Relaxed structures from a DFT study of Mn substituting for Al at the coincidence interface of Al3Sc(111) with O-terminated α-quartz SiO2(0001)

They can include metastable forms and reference structures, such as a clean host or a free molecule. Learned potentials proposed many of the starting structures, and made any amorphous part.

A periodic cell (Al59MnO48Sc20Si20, net moment 3.9 μB), relaxed in r2SCAN with the first 24 atoms held:
148
Lattice="8.6688 5.0049 0 -8.6688 5.0049 0 -0.9895 0.6145 26.0755" pbc="T T T"
Si -1.861 3.516 21.544
Si -6.321 6.066 21.567
Si 2.376 6.011 21.687
Si -1.43 8.113 21.749
O 2.099 2.583 21.96
O -2.145 4.993 22.058
O 1.904 7.372 22.425
O -1.345 9.436 22.685
O -1.459 2.54 22.798
O 2.559 5.065 23.048
O -6.461 5.19 22.994
O -0.917 7.055 22.97
Al 2.22 3.282 23.623
Al -2.137 5.674 23.707
Al 2.312 8.431 23.849
Sc 6.624 5.895 24.072
Al -0.446 3.307 24.202
Sc 0.767 5.935 24.161
Al -0.732 8.459 24.285
Al -3.807 3.241 24.42
Al 3.835 5.717 24.376
Sc -4.898 5.806 24.434
Al -7.719 5.936 24.428
Al -3.647 8.241 24.405
Sc -1.072 3.613 0.392
Al 3.326 6.045 0.427
Sc 1.821 8.502 0.447
Al 0.348 1.08 0.511
Al 1.842 3.61 0.501
Al 0.368 6.058 0.5
Al -1.108 8.586 0.479
Al -3.958 3.562 0.643
Al -5.41 6.03 0.583
Al 6.184 6.039 0.576
Al -2.533 6.086 0.622
Sc 4.681 3.521 0.655
Al -1.062 1.906 2.864
Sc 1.823 1.902 2.882
Al -5.421 4.382 2.906
Al -2.502 4.378 2.904
Al 0.365 4.399 2.866
Al 3.24 4.406 2.905
Al 6.154 4.401 2.938
Al -3.959 6.882 2.944
Sc -1.066 6.918 2.884
Al 1.817 6.895 2.877
Sc 4.699 6.878 2.914
Al 0.377 9.412 2.873
Al 0.377 2.744 5.24
Al -6.852 5.236 5.245
Al 0.385 7.748 5.234
Al -2.511 2.739 5.258
Al 3.264 2.739 5.267
Sc -3.957 5.223 5.277
Al -1.069 5.249 5.252
Al 4.708 5.236 5.29
Sc 7.599 5.249 5.253
Sc 1.82 5.25 5.269
Al -2.517 7.734 5.278
Al 3.274 7.732 5.278
Al 0.344 1.056 7.613
Sc -1.056 3.581 7.583
Al 1.809 3.601 7.629
Al -5.409 6.057 7.596
Al 0.369 6.074 7.622
Al 6.138 6.084 7.639
Al -1.071 8.573 7.577
Sc 1.819 8.559 7.615
Al -3.944 3.571 7.689
Sc 4.686 3.568 7.672
Al -2.55 6.028 7.666
Al 3.27 6.076 7.672
Sc 1.823 1.939 9.881
Al -5.401 4.386 9.949
Al 6.288 4.465 9.923
Sc -1.063 6.936 9.916
Al -1.086 1.946 9.973
Al -3.957 6.788 9.983
Al 0.364 9.426 9.953
Mn -2.458 4.36 10.129
Al 0.335 4.438 10.073
Sc 4.672 6.898 10.062
Al 3.216 4.425 10.226
Al 1.772 6.841 10.153
Al -7.071 5.426 12.091
Al -2.555 7.596 12.142
Al 5.154 4.961 12.249
Al 2.42 7.99 12.441
Al 2.244 3.003 12.464
Sc -4.209 4.871 12.5
Al -0.092 6.742 12.556
Sc -0.959 2.013 12.826
O 0.653 3.349 13.293
O -8.538 5.349 13.365
O -3.371 6.527 13.396
O -4.775 3.037 13.533
O 5.779 6.205 13.529
O 1.018 7.891 13.693
O 3.203 3.101 13.95
O -0.471 5.637 13.856
Si 0.147 4.333 14.49
Si 4.629 6.921 14.458
Si -4.35 7.148 14.546
Si 0.362 9.182 14.488
O 3.57 5.808 14.967
O -1.002 3.29 15.081
O -4.999 5.769 15.143
O -1.016 8.648 15.118
O 1.222 4.702 15.628
O -3.39 2.637 15.747
O -7.417 4.85 15.661
O -3.469 7.853 15.686
Si 2.562 5.411 16.183
Si -6.061 5.45 16.319
Si -2.069 8.328 16.301
Si -2.006 3.174 16.375
O 2.208 6.803 16.942
O -2.174 4.637 17.007
O 6.303 4.698 17.085
O -5.452 4.282 17.236
O 3.215 4.354 17.215
O -6.277 6.798 17.192
O -1.497 7.186 17.29
O -1.444 2.122 17.466
Si 2.798 7.912 17.961
Si 2.805 3.07 18.12
Si -1.681 5.774 18.057
Si 7.003 5.671 18.16
O 4.138 7.34 18.64
O -0.247 10.024 18.558
O -0.25 5.352 18.658
O 1.522 3.449 19.012
O -4.605 7.742 19.078
O 1.684 8.249 19.073
O -2.791 5.878 19.222
O 6.048 5.776 19.466
Si 0.583 9.24 19.704
Si 0.46 4.397 19.759
Si 4.855 6.759 19.958
Si -3.767 6.807 20.116
O -0.65 3.47 20.459
O -0.393 8.259 20.533
O -7.394 5.391 20.578
O -3.196 2.933 20.837
O 1.175 5.384 20.829
O 3.745 5.984 20.846
O -4.823 5.89 20.942
O -2.869 7.732 21.114

A periodic cell (Al59MnO48Sc20Si20, net moment 3.2 μB), relaxed in r2SCAN with the first 24 atoms held:
148
Lattice="8.6688 5.0049 0 -8.6688 5.0049 0 -0.9895 0.6145 26.0755" pbc="T T T"
Si -1.861 3.516 21.544
Si -6.321 6.066 21.567
Si 2.376 6.011 21.687
Si -1.43 8.113 21.749
O 2.099 2.583 21.96
O -2.145 4.993 22.058
O 1.904 7.372 22.425
O -1.345 9.436 22.685
O -1.459 2.54 22.798
O 2.559 5.065 23.048
O -6.461 5.19 22.994
O -0.917 7.055 22.97
Al 2.22 3.282 23.623
Al -2.137 5.674 23.707
Al 2.312 8.431 23.849
Sc 6.624 5.895 24.072
Al -0.446 3.307 24.202
Sc 0.767 5.935 24.161
Al -0.732 8.459 24.285
Al -3.807 3.241 24.42
Al 3.835 5.717 24.376
Sc -4.898 5.806 24.434
Al -7.719 5.936 24.428
Al -3.647 8.241 24.405
Sc -1.059 3.608 0.384
Al 3.338 6.041 0.416
Sc 1.837 8.5 0.429
Al 0.361 1.079 0.498
Al 1.862 3.601 0.478
Al 0.386 6.054 0.487
Al -1.094 8.585 0.468
Sc 4.698 3.515 0.637
Al -3.943 3.562 0.63
Al -5.395 6.029 0.57
Al 6.203 6.035 0.561
Al -2.514 6.083 0.606
Al -1.035 1.901 2.843
Al 0.394 4.394 2.834
Al 1.846 6.89 2.841
Al 0.402 9.411 2.841
Sc 1.85 1.901 2.86
Al -5.388 4.383 2.874
Al -2.475 4.372 2.877
Al 3.272 4.403 2.87
Al 6.187 4.396 2.907
Al -3.927 6.879 2.916
Sc -1.035 6.91 2.86
Sc 4.73 6.875 2.889
Al -2.467 2.728 5.233
Al 0.415 2.735 5.215
Al 3.306 2.729 5.227
Al -6.81 5.236 5.2
Sc -3.912 5.221 5.234
Al -1.026 5.232 5.213
Sc 1.863 5.235 5.198
Al 4.753 5.229 5.237
Sc 7.642 5.234 5.223
Al -2.464 7.724 5.238
Al 0.421 7.736 5.198
Al 3.32 7.721 5.23
Al 0.427 6.078 7.545
Sc 1.878 8.584 7.511
Al 0.405 1.061 7.576
Al -3.899 3.575 7.614
Sc -1.022 3.585 7.565
Al 1.878 3.589 7.581
Sc 4.769 3.552 7.575
Al -5.348 6.062 7.559
Al -2.475 6.052 7.603
Al 3.345 6.072 7.585
Al 6.197 6.068 7.609
Al -1.025 8.583 7.59
Al 1.896 7.019 9.828
Al -1.032 1.875 9.882
Sc 1.883 1.933 9.914
Al -5.36 4.397 9.899
Al 0.393 4.366 9.928
Al -3.9 6.814 9.901
Al 0.415 9.437 9.891
Al 3.487 4.326 10.008
Sc -0.938 6.876 9.953
Sc 4.746 6.9 10.044
Al -2.432 4.359 10.123
Al 6.253 4.406 10.09
Mn 1.947 5.378 11.581
Al -6.967 5.249 12.078
Al -2.401 7.355 12.08
Sc -4.206 4.779 12.51
Al 2.109 3.018 12.599
Al 2.468 7.643 12.596
Sc -0.871 1.736 12.746
Al 0.034 6.485 12.835
O -8.386 5.179 13.345
O -3.426 6.586 13.316
O -4.63 2.956 13.504
O 0.487 3.136 13.478
O 6.155 6.409 13.694
O 1.069 7.775 13.887
O 3.173 3.059 13.999
O -0.701 5.447 14.063
Si 4.87 6.927 14.492
Si -4.354 7.13 14.552
Si 0.427 9.115 14.573
Si 0.132 4.227 14.665
O 3.86 5.773 15.02
O -4.951 5.718 15.131
O -1.006 8.677 15.152
O 1.418 4.796 15.442
O -0.73 3.276 15.643
O -7.373 4.838 15.726
O -3.433 7.826 15.664
O -3.332 2.769 15.794
Si 2.718 5.437 16.121
Si -6 5.442 16.344
Si -2.068 8.346 16.323
Si -2.015 3.218 16.601
O 2.313 6.837 16.857
O 6.282 4.713 17.105
O 3.244 4.377 17.23
O -2.303 4.692 17.169
O -6.206 6.82 17.168
O -5.399 4.311 17.309
O -1.492 7.225 17.333
O -1.632 2.156 17.758
Si 2.831 7.904 17.951
Si 2.826 3.091 18.116
Si -1.678 5.827 18.125
Si 6.941 5.631 18.255
O -0.228 5.36 18.65
O -0.28 10.012 18.592
O 4.131 7.291 18.674
O 1.525 3.441 19
O 1.662 8.213 19.024
O -4.603 7.762 19.105
O -2.714 5.971 19.345
O 5.989 5.631 19.57
Si 0.47 4.396 19.75
Si 0.588 9.21 19.695
Si 4.86 6.716 19.985
Si -3.77 6.858 20.166
O -0.633 3.484 20.477
O -0.389 8.231 20.537
O -7.363 5.351 20.57
O -3.174 2.913 20.822
O 1.188 5.383 20.82
O 3.759 5.975 20.899
O -4.812 5.908 20.973
O -2.907 7.792 21.186

A slab (Al59MnO48Sc20Si20, net moment 5 μB), relaxed in r2SCAN with the first 24 atoms held:
148
Lattice="8.6688 5.0049 0 -8.6688 5.0049 0 0 0 38.53" pbc="T T F"
Si -1.861 3.516 15.063
Si -6.321 6.066 15.087
Si 2.376 6.011 15.206
Si -1.43 8.113 15.268
O 2.099 2.583 15.479
O -2.145 4.993 15.578
O 1.904 7.372 15.944
O 7.324 4.431 16.205
O -1.459 2.54 16.318
O -6.461 5.19 16.513
O -0.917 7.055 16.489
O 2.559 5.065 16.567
Al 2.22 3.282 17.142
Al -2.137 5.674 17.226
Al 2.312 8.431 17.369
Sc 6.624 5.895 17.591
Al -0.446 3.307 17.721
Sc 0.767 5.935 17.681
Al -0.732 8.459 17.805
Al 0.95 0.931 17.948
Al -3.807 3.241 17.94
Al 5.022 3.236 17.925
Al 3.835 5.717 17.895
Sc -4.898 5.806 17.953
O -3.624 6.887 6.498
O 5.614 6.521 6.591
O 0.32 4.587 6.687
O 1.133 9.072 6.748
O 3.016 3.185 7.556
O 6.411 5.556 7.609
O 1.836 8.015 7.747
Si -4.369 7.158 7.883
O 1.749 2.62 8.003
Si 0.68 3.915 8.087
Si 5.179 6.473 8.148
Si 0.675 9.011 8.297
O 3.818 5.802 8.624
O -4.994 5.879 8.666
O -0.739 8.431 8.749
O -0.55 3.215 8.883
O -3.35 7.869 8.941
O 1.305 5.027 9.096
O -3.138 2.673 9.156
O -7.522 5.138 9.35
Si 2.667 5.577 9.722
Si -2.022 8.302 9.71
Si -6.055 5.65 9.84
Si -1.785 3.174 9.89
O 2.304 6.989 10.437
O -2.106 4.619 10.539
O 6.357 4.72 10.455
O 2.458 1.958 10.776
O -5.456 4.48 10.8
O 3.227 4.532 10.847
O -1.649 7.219 10.862
O -1.449 2.135 11.103
Si 2.853 8.083 11.474
Si 6.972 5.641 11.628
Si -1.724 5.785 11.573
Si 2.835 3.216 11.694
O 8.357 4.976 12.121
O 4.175 7.496 12.188
O -0.291 5.449 12.254
O 1.541 3.553 12.599
O 1.724 8.306 12.619
O 4.067 2.843 12.694
O -2.841 5.861 12.759
O 5.951 5.702 12.911
Si 0.579 9.247 13.227
Si 0.431 4.461 13.298
Si 4.848 6.76 13.435
Si -3.779 6.827 13.635
O -0.648 3.489 14
O -7.425 5.407 14.133
O -0.359 8.246 14.097
O 3.714 5.997 14.337
O -3.177 2.853 14.414
O 1.112 5.4 14.446
O -4.817 5.903 14.5
O -2.872 7.712 14.687
Sc -2.069 4.222 19.994
Al 2.33 6.654 20.023
Sc 0.826 9.113 20.044
Al -0.65 1.691 20.104
Al 0.843 4.216 20.103
Al 6.562 4.191 20.079
Al -0.625 6.666 20.104
Al 2.266 1.634 20.18
Al -4.955 4.17 20.239
Al 5.187 6.649 20.174
Al -3.532 6.697 20.224
Sc 3.68 4.127 20.251
Al -2.07 2.507 22.464
Sc 0.82 2.507 22.483
Al 3.71 2.479 22.538
Al -6.419 4.989 22.502
Al -3.506 4.983 22.506
Al -0.634 5.006 22.46
Al 2.238 5.009 22.503
Al 5.151 5.007 22.532
Al 8.042 5.011 22.473
Sc -2.064 7.522 22.49
Al 0.812 7.498 22.473
Sc 3.693 7.481 22.513
Al 0.81 0.842 24.843
Al -3.521 3.336 24.852
Al -0.629 3.341 24.85
Al 2.247 3.339 24.87
Al 5.148 3.336 24.862
Sc -4.969 5.831 24.869
Al -2.071 5.847 24.857
Sc 0.814 5.846 24.857
Al 3.695 5.842 24.879
Sc 6.591 5.842 24.852
Al -0.628 8.342 24.852
Al 2.256 8.335 24.869
Al -0.638 1.679 27.223
Al 2.252 1.674 27.235
Al -4.971 4.173 27.227
Sc -2.082 4.175 27.184
Al 0.8 4.18 27.244
Sc 3.692 4.172 27.229
Al 6.589 4.174 27.214
Al -3.521 6.675 27.209
Al 5.142 6.675 27.225
Sc 0.809 9.193 27.19
Al -0.605 6.676 27.29
Al 2.214 6.676 27.314
Sc 0.81 2.474 29.602
Al 3.682 2.521 29.59
Al -2.032 2.587 29.58
Al -6.454 4.904 29.611
Al -3.487 5.012 29.559
Al 5.081 5.02 29.62
Al 8.047 4.984 29.564
Sc -2.159 7.54 29.583
Sc 3.773 7.528 29.605
Al -0.609 5.069 29.663
Al 2.157 5.059 29.72
Mn 0.749 7.478 29.701
Al -0.608 8.453 31.833
Al 2.412 3.293 31.934
Sc -4.884 5.784 31.861
Al 3.598 5.777 31.929
Sc 6.581 5.955 31.858
Al 2.129 8.271 31.863
Al 0.885 0.698 32.004
Al 5.093 3.469 32.033

A slab (Al59MnO48Sc20Si20, net moment 5.6 μB), relaxed in r2SCAN with the first 24 atoms held:
148
Lattice="8.6688 5.0049 0 -8.6688 5.0049 0 0 0 38.53" pbc="T T F"
Si -1.861 3.516 15.063
Si -6.321 6.066 15.087
Si 2.376 6.011 15.206
Si -1.43 8.113 15.268
O 2.099 2.583 15.479
O -2.145 4.993 15.578
O 1.904 7.372 15.944
O 7.324 4.431 16.205
O -1.459 2.54 16.318
O -6.461 5.19 16.513
O -0.917 7.055 16.489
O 2.559 5.065 16.567
Al 2.22 3.282 17.142
Al -2.137 5.674 17.226
Al 2.312 8.431 17.369
Sc 6.624 5.895 17.591
Al -0.446 3.307 17.721
Sc 0.767 5.935 17.681
Al -0.732 8.459 17.805
Al 0.95 0.931 17.948
Al -3.807 3.241 17.94
Al 5.022 3.236 17.925
Al 3.835 5.717 17.895
Sc -4.898 5.806 17.953
O -3.622 6.888 6.497
O 5.61 6.525 6.59
O 0.321 4.594 6.69
O 1.133 9.072 6.748
O 3.017 3.185 7.554
O 6.408 5.558 7.604
O 1.835 8.015 7.748
Si -4.369 7.159 7.883
O 1.749 2.621 8
Si 0.68 3.917 8.087
Si 5.178 6.473 8.147
Si 0.675 9.012 8.298
O 3.818 5.802 8.624
O -4.994 5.88 8.665
O -0.74 8.434 8.749
O -0.55 3.215 8.882
O -3.35 7.87 8.94
O 1.306 5.026 9.1
O -3.138 2.671 9.157
O -7.522 5.14 9.351
Si 2.667 5.579 9.723
Si -2.022 8.303 9.71
Si -6.055 5.652 9.84
Si -1.785 3.174 9.89
O 2.304 6.992 10.436
O -2.106 4.619 10.539
O 6.356 4.72 10.456
O 2.459 1.962 10.774
O -5.456 4.483 10.803
O 3.228 4.535 10.851
O -1.649 7.219 10.861
O -1.448 2.135 11.102
Si 2.853 8.085 11.474
Si 6.972 5.642 11.628
Si -1.724 5.784 11.573
Si 2.835 3.218 11.694
O 8.356 4.976 12.121
O 4.175 7.497 12.188
O -0.291 5.449 12.253
O 1.541 3.553 12.6
O 1.724 8.306 12.619
O 4.067 2.843 12.694
O -2.841 5.861 12.759
O 5.951 5.703 12.911
Si 0.579 9.247 13.227
Si 0.431 4.46 13.298
Si 4.847 6.761 13.435
Si -3.778 6.827 13.635
O -0.648 3.489 14
O -7.425 5.407 14.133
O -0.359 8.246 14.097
O 3.714 5.998 14.336
O -3.177 2.854 14.414
O 1.112 5.4 14.446
O -4.817 5.903 14.5
O -2.872 7.712 14.687
Sc -2.069 4.222 19.993
Al 2.33 6.653 20.022
Sc 0.825 9.113 20.045
Al -0.65 1.692 20.106
Al 0.844 4.216 20.102
Al 6.564 4.192 20.079
Al -0.625 6.665 20.103
Al 2.266 1.636 20.179
Al -4.954 4.171 20.239
Al -3.532 6.697 20.224
Al 5.189 6.651 20.173
Sc 3.682 4.128 20.252
Al -2.068 2.507 22.464
Sc 0.823 2.506 22.485
Al 3.713 2.477 22.539
Al -6.418 4.989 22.503
Al -3.506 4.982 22.504
Al -0.635 5.005 22.46
Al 2.238 5.011 22.501
Al 5.157 5.01 22.531
Al 8.048 5.011 22.475
Sc -2.064 7.522 22.49
Al 0.814 7.501 22.472
Sc 3.695 7.483 22.509
Al -0.629 3.338 24.844
Al -0.619 8.348 24.847
Al 0.817 0.84 24.853
Al -3.521 3.338 24.851
Al 2.25 3.334 24.871
Al 5.157 3.332 24.868
Sc -4.967 5.833 24.874
Al -2.074 5.848 24.857
Sc 0.812 5.844 24.852
Al 3.701 5.845 24.868
Sc 6.598 5.841 24.855
Al 2.254 8.34 24.863
Al -0.631 1.676 27.214
Al -4.968 4.171 27.228
Sc -2.074 4.172 27.178
Al 0.809 4.177 27.245
Sc 3.697 4.191 27.199
Al 6.595 4.171 27.217
Al -0.633 6.67 27.235
Al 5.143 6.677 27.227
Sc 0.814 9.179 27.224
Al 2.285 1.679 27.276
Al -3.545 6.683 27.259
Al 2.248 6.673 27.255
Al -3.488 5.037 29.544
Sc 0.761 2.465 29.589
Mn 3.726 2.499 29.621
Al -2.076 2.577 29.574
Al -6.388 5 29.62
Al 5.07 4.989 29.605
Al 8.047 5.009 29.587
Sc -2.071 7.538 29.586
Sc 3.722 7.521 29.607
Al -0.614 5.019 29.658
Al 2.207 4.954 29.697
Al 0.792 7.452 29.723
Al 2.417 3.238 31.896
Al 5.104 3.444 31.948
Sc -4.826 5.727 31.905
Al 3.579 5.736 31.927
Sc 6.587 5.957 31.853
Al 2.149 8.305 31.935
Al -0.592 8.514 31.934
Al 0.922 0.741 32.022

A slab (Al59MnO48Sc20Si20, net moment 5.6 μB), relaxed in r2SCAN with the first 24 atoms held:
148
Lattice="8.6688 5.0049 0 -8.6688 5.0049 0 0 0 38.53" pbc="T T F"
Si -1.861 3.516 15.063
Si -6.321 6.066 15.087
Si 2.376 6.011 15.206
Si -1.43 8.113 15.268
O 2.099 2.583 15.479
O -2.145 4.993 15.578
O 1.904 7.372 15.944
O 7.324 4.431 16.205
O -1.459 2.54 16.318
O -6.461 5.19 16.513
O -0.917 7.055 16.489
O 2.559 5.065 16.567
Al 2.22 3.282 17.142
Al -2.137 5.674 17.226
Al 2.312 8.431 17.369
Sc 6.624 5.895 17.591
Al -0.446 3.307 17.721
Sc 0.767 5.935 17.681
Al -0.732 8.459 17.805
Al 0.95 0.931 17.948
Al -3.807 3.241 17.94
Al 5.022 3.236 17.925
Al 3.835 5.717 17.895
Sc -4.898 5.806 17.953
O -3.616 6.888 6.502
O 5.619 6.515 6.592
O 0.324 4.593 6.686
O 1.125 9.08 6.746
O 3.021 3.187 7.555
O 6.416 5.554 7.614
O 1.833 8.023 7.741
Si -4.368 7.158 7.885
O 1.751 2.624 7.996
Si 0.683 3.92 8.086
Si 5.183 6.472 8.149
Si 0.672 9.015 8.297
O 3.823 5.803 8.626
O -4.996 5.879 8.664
O -0.739 8.43 8.752
O -0.546 3.219 8.883
O -3.351 7.867 8.947
O 1.309 5.029 9.098
O -3.134 2.675 9.154
O -7.524 5.142 9.351
Si 2.67 5.581 9.723
Si -2.021 8.302 9.713
Si -6.058 5.654 9.839
Si -1.782 3.177 9.889
O 2.307 6.996 10.433
O -2.104 4.621 10.539
O 6.357 4.721 10.456
O 2.458 1.967 10.77
O -5.459 4.488 10.805
O 3.227 4.539 10.854
O -1.647 7.221 10.867
O -1.447 2.137 11.101
Si 2.853 8.088 11.473
Si 6.972 5.644 11.627
Si -1.723 5.785 11.575
Si 2.836 3.22 11.694
O 8.356 4.978 12.122
O 4.175 7.502 12.188
O -0.289 5.448 12.253
O 1.543 3.552 12.603
O 1.723 8.306 12.618
O 4.069 2.841 12.691
O -2.839 5.859 12.761
O 5.95 5.706 12.91
Si 0.578 9.247 13.227
Si 0.432 4.46 13.299
Si 4.847 6.763 13.434
Si -3.778 6.827 13.635
O -0.649 3.488 13.999
O -7.425 5.407 14.133
O -0.359 8.246 14.097
O 3.713 5.998 14.334
O -3.178 2.854 14.415
O 1.111 5.399 14.448
O -4.818 5.903 14.5
O -2.872 7.713 14.687
Sc -2.07 4.223 19.995
Al 2.331 6.655 20.023
Sc 0.825 9.113 20.046
Al -0.651 1.693 20.105
Al 0.843 4.217 20.103
Al 6.563 4.192 20.08
Al -0.624 6.665 20.104
Al 2.266 1.635 20.18
Al -4.955 4.169 20.238
Al -3.533 6.696 20.224
Al 5.188 6.651 20.173
Sc 3.683 4.127 20.252
Al -2.068 2.505 22.465
Sc 0.822 2.507 22.483
Al 3.711 2.481 22.541
Al -6.42 4.989 22.504
Al -3.509 4.983 22.505
Al -0.631 5.008 22.458
Al 2.241 5.009 22.504
Al 5.154 5.009 22.533
Al 8.046 5.011 22.476
Sc -2.065 7.524 22.488
Al 0.812 7.502 22.474
Sc 3.694 7.483 22.512
Al 0.813 0.837 24.848
Al -0.623 3.336 24.839
Al -3.527 3.335 24.854
Al 2.251 3.338 24.872
Al 5.152 3.333 24.871
Sc -4.97 5.832 24.871
Sc 0.812 5.848 24.855
Al 3.699 5.837 24.877
Sc 6.594 5.842 24.858
Al -2.074 5.853 24.852
Al -0.626 8.348 24.85
Al 2.254 8.341 24.87
Sc -2.059 4.163 27.149
Al -0.634 1.678 27.22
Al 2.262 1.668 27.233
Al 0.806 4.186 27.249
Sc 3.69 4.173 27.24
Al 6.589 4.174 27.221
Al -3.51 6.666 27.236
Al -0.636 6.67 27.248
Al 5.142 6.675 27.233
Sc 0.808 9.18 27.226
Al -4.955 4.175 27.253
Al 2.246 6.674 27.253
Mn -3.493 5.019 29.487
Sc 0.818 2.468 29.58
Al 3.727 2.467 29.599
Al -2.083 2.599 29.565
Al -6.375 4.961 29.622
Al 5.074 5.018 29.628
Al 8.043 5.036 29.585
Sc 3.698 7.489 29.612
Sc -2.099 7.581 29.602
Al -0.675 5.035 29.654
Al 2.155 5 29.73
Al 0.774 7.466 29.727
Al 2.409 3.269 31.933
Sc -4.827 5.77 31.872
Sc 6.57 5.971 31.859
Al 2.158 8.312 31.936
Al -0.592 8.538 31.932
Al 0.919 0.753 32.016
Al 5.095 3.472 32.027
Al 3.588 5.757 31.96
